Relaxed surfaces of KCoPt2O6 (P-31m)

Miller indices refer to the conventional cell with roughly a = 5.2 Å, c = 6.3 Å. A slab's termination, or an adsorbate's site, needn't be the most stable one. Unless it was free, the lattice is the bulk crystal's, which may come from another functional.

A (0001) slab (4 Co, 4 K, 24 O and 8 Pt atoms), relaxed in r2SCAN+U:
40
Lattice="5.2114 0 0 0 9.0263 0 0 0 28.3669" pbc="T T F"
K 5.2 0 8.057
O 3.535 0 10.014
O 0.84 1.441 10.013
O 3.451 3.034 9.993
O 0.91 4.513 9.991
O 3.451 5.993 9.993
O 0.84 7.586 10.013
Co 2.603 4.513 10.934
Co 0.001 0 11.019
Pt 2.608 1.509 10.996
Pt 5.209 3.013 10.974
Pt 5.209 6.013 10.974
Pt 2.608 7.518 10.996
O 1.774 3.074 11.945
O 4.278 4.513 11.934
O 1.774 5.953 11.945
O 1.672 0 11.988
O 4.369 1.458 11.976
O 4.369 7.568 11.976
K 5.203 0 14.208
K 2.614 4.513 14.159
O 3.539 0 16.433
O 0.831 1.439 16.422
O 3.448 3.055 16.391
O 0.933 4.513 16.379
O 3.448 5.971 16.391
O 0.831 7.587 16.422
Co 2.604 4.513 17.348
Co 0.003 0 17.433
Pt 2.608 1.5 17.393
Pt 5.209 3.005 17.37
Pt 5.209 6.022 17.37
Pt 2.608 7.526 17.393
O 1.696 0 18.376
O 4.366 1.48 18.374
O 1.766 3.073 18.353
O 4.282 4.513 18.353
O 1.766 5.954 18.353
O 4.366 7.547 18.374
K 2.617 4.513 20.31

A (0001) slab (2 Co, 2 K, 12 O and 4 Pt atoms), relaxed in r2SCAN+U with the first 7 atoms held:
20
Lattice="5.2114 0 0 -2.6057 4.5132 0 0 0 26.1436" pbc="T T F"
Co 0 0 10.982
Pt 2.606 1.504 10.982
Pt 0 3.009 10.982
O 1.678 0 11.96
O -0.839 1.453 11.96
O 1.767 3.06 11.96
K 0 0 14.183
K 0 0 7.954
O 3.531 0 9.986
O 0.84 1.455 9.986
O -1.765 3.058 9.986
O 3.547 0 16.288
O 0.832 1.441 16.288
O -1.773 3.072 16.288
Co 0 0 17.294
Pt 2.606 1.504 17.264
Pt 0 3.009 17.264
O 1.696 0 18.213
O -0.848 1.469 18.213
O 1.758 3.045 18.213
